Relaxed surfaces of ScSnAg2 (P4/mmm)

Miller indices refer to the conventional cell with roughly a = 4.2 Å, c = 4.5 Å. A slab's termination, or an adsorbate's site, needn't be the most stable one. Unless it was free, the lattice is the bulk crystal's, which may come from another functional.

A (001) slab (8 Ag, 4 Sc and 4 Sn atoms), relaxed in r2SCAN with the first 8 atoms held:
16
Lattice="4.2408 0 0 0 4.2408 0 0 0 30.3744" pbc="T T F"
Sc 0 0 11.871
Sn 2.12 2.12 11.871
Ag 2.12 0 14.082
Ag 0 2.12 14.082
Sc 0 0 16.293
Sn 2.12 2.12 16.293
Ag 2.12 0 18.503
Ag 0 2.12 18.503
Sc 0 0 7.446
Sn 2.12 2.12 7.503
Ag 2.12 0 9.646
Ag 0 2.12 9.646
Sn 2.12 2.12 20.634
Sc 0 0 20.758
Ag 2.12 0 22.869
Ag 0 2.12 22.869

A (111) slab (12 Ag, 6 Sc and 6 Sn atoms), relaxed in r2SCAN:
24
Lattice="5.9974 0 0 2.9987 5.3423 0 0 0 27.3087" pbc="T T F"
Sn 2.999 3.752 7.355
Ag 1.533 0.943 7.537
Ag 4.465 0.943 7.537
Sc 5.997 3.623 7.512
Sc 2.999 1.932 9.857
Ag 4.474 4.591 9.941
Ag 7.52 4.591 9.941
Sn 5.997 1.973 9.966
Sn 2.999 0.268 12.375
Sc 5.997 0.3 12.441
Ag 4.473 2.951 12.416
Ag 7.522 2.951 12.416
Ag 1.525 1.293 14.893
Ag 4.473 1.293 14.893
Sc 5.997 3.945 14.867
Sn 2.999 3.977 14.934
Sn 5.997 2.272 17.342
Ag 4.522 4.995 17.367
Ag 7.473 4.995 17.367
Sc 2.999 2.312 17.452
Sc 5.997 0.622 19.796
Ag 4.465 3.301 19.771
Ag 7.53 3.301 19.771
Sn 2.999 0.492 19.953

A (112) slab (14 Ag, 7 Sc and 7 Sn atoms), relaxed in r2SCAN with the first 12 atoms held:
28
Lattice="5.9974 0 0 0 7.4509 0 0 0 26.466" pbc="T T F"
Sc 0 2.624 11.009
Sn 2.999 2.624 11.009
Ag 1.499 5.142 11.898
Ag 4.498 5.142 11.898
Sn 0 0.21 12.788
Sc 2.999 0.21 12.788
Ag 1.499 2.728 13.678
Ag 4.498 2.728 13.678
Sc 0 5.247 14.568
Sn 2.999 5.247 14.568
Ag 1.499 0.315 15.457
Ag 4.498 0.315 15.457
Sn 2.999 0.189 7.535
Sc 0 7.353 7.597
Ag 1.473 2.407 8.435
Ag 4.525 2.407 8.435
Sn 0 4.868 9.039
Sc 2.999 5.029 9.148
Ag 1.502 0.028 10.167
Ag 4.495 0.028 10.167
Sn 0 2.833 16.281
Sc 2.999 2.81 16.325
Ag 1.472 5.365 17.234
Ag 4.525 5.365 17.234
Sn 2.999 0.228 18.132
Sc 0 0.454 18.068
Ag 1.541 2.903 18.823
Ag 4.457 2.903 18.823

A (221) slab (32 Ag, 16 Sc and 16 Sn atoms), relaxed in r2SCAN:
64
Lattice="5.9974 0 0 0 18.6743 0 0 0 26.2594" pbc="T T F"
Sn 2.999 18.437 7.357
Sc 0 18.586 7.615
Ag 1.522 16.077 8.35
Ag 4.475 16.077 8.35
Ag 1.423 6.624 8.366
Ag 4.574 6.624 8.366
Sn 2.999 4.187 8.792
Sn 0 13.664 8.835
Sc 0 4.112 8.906
Sc 2.999 13.595 9.026
Ag 1.535 1.587 9.43
Ag 4.463 1.587 9.43
Ag 1.467 11.068 9.63
Ag 4.531 11.068 9.63
Sn 2.999 8.636 9.907
Sc 0 8.388 10.172
Sc 2.999 17.663 10.337
Sn 0 17.721 10.435
Ag 1.521 5.69 11.069
Ag 4.476 5.69 11.069
Ag 1.469 15.14 11.161
Ag 4.528 15.14 11.161
Sn 0 3.16 11.708
Sc 2.999 3.196 11.689
Sc 0 12.566 11.696
Sn 2.999 12.645 11.798
Ag 1.519 9.963 12.329
Ag 4.478 9.963 12.329
Ag 1.51 0.674 12.395
Ag 4.487 0.674 12.395
Sc 2.999 7.408 12.941
Sn 0 7.366 13.002
Sc 0 16.751 13.318
Sn 2.999 16.794 13.257
Ag 1.489 4.811 13.864
Ag 4.509 4.811 13.864
Ag 1.479 14.196 13.93
Ag 4.518 14.196 13.93
Sn 0 11.514 14.462
Sc 0 2.289 14.57
Sn 2.999 2.325 14.552
Sc 2.999 11.594 14.563
Ag 1.53 9.019 15.098
Ag 4.468 9.019 15.098
Ag 1.478 18.469 15.191
Ag 4.52 18.469 15.191
Sn 2.999 6.439 15.824
Sc 0 6.496 15.923
Sc 2.999 15.771 16.088
Sn 0 15.523 16.352
Ag 1.532 13.091 16.629
Ag 4.465 13.091 16.629
Ag 1.464 3.898 16.829
Ag 4.534 3.898 16.829
Sc 0 10.564 17.234
Sc 2.999 1.373 17.353
Sn 2.999 10.495 17.424
Sn 0 1.298 17.468
Ag 1.477 8.082 17.91
Ag 4.521 8.082 17.91
Ag 1.576 17.536 17.894
Ag 4.422 17.536 17.894
Sc 2.999 5.574 18.644
Sn 0 5.722 18.902

A (001) slab (32 Ag, 16 Sc and 16 Sn atoms), relaxed in r2SCAN:
64
Lattice="4.2408 0 0 0 16.9633 0 0 0 32.5851" pbc="T T F"
Ag 0 11.073 7.556
Ag 2.12 12.924 7.575
Ag 0 14.787 7.571
Ag 2.12 16.703 7.643
Sn 2.12 2.137 9.571
Sc 0 4.239 9.579
Sc 0 8.419 9.562
Sn 2.12 10.527 9.609
Sc 0 0.031 9.651
Sn 2.12 6.325 9.675
Sc 0 12.73 9.742
Sn 2.12 14.84 9.964
Ag 0 2.177 11.804
Ag 2.12 4.253 11.836
Ag 0 6.334 11.827
Ag 2.12 8.412 11.823
Ag 0 10.493 11.832
Ag 2.12 0.104 11.864
Ag 2.12 12.608 11.905
Ag 0 14.858 11.966
Sn 2.12 2.127 14.044
Sc 0 0.012 14.105
Sc 0 4.232 14.097
Sn 2.12 6.343 14.056
Sc 0 8.459 14.075
Sn 2.12 10.576 14.057
Sc 0 12.709 14.084
Sn 2.12 14.848 14.095
Ag 0 2.112 16.3
Ag 2.12 4.234 16.298
Ag 0 6.356 16.273
Ag 2.12 8.466 16.284
Ag 0 10.594 16.285
Ag 2.12 12.716 16.287
Ag 0 14.838 16.312
Ag 2.12 16.947 16.301
Sn 2.12 2.094 18.528
Sc 0 4.227 18.501
Sn 2.12 6.366 18.49
Sc 0 8.494 18.481
Sn 2.12 10.608 18.541
Sc 0 12.714 18.488
Sn 2.12 14.824 18.53
Sc 0 16.94 18.51
Ag 0 6.376 20.619
Ag 2.12 4.126 20.68
Ag 2.12 8.585 20.721
Ag 2.12 12.735 20.749
Ag 0 2.012 20.754
Ag 0 10.659 20.781
Ag 0 14.815 20.758
Ag 2.12 16.893 20.762
Sn 2.12 6.358 22.621
Sc 0 4.248 22.843
Sc 0 8.513 22.934
Sn 2.12 14.807 22.91
Sn 2.12 2.045 22.977
Sn 2.12 10.619 23.014
Sc 0 12.721 23.007
Sc 0 16.9 23.023
Ag 2.12 8.221 24.942
Ag 0 2.592 25.029
Ag 2.12 4.443 25.01
Ag 0 6.306 25.014
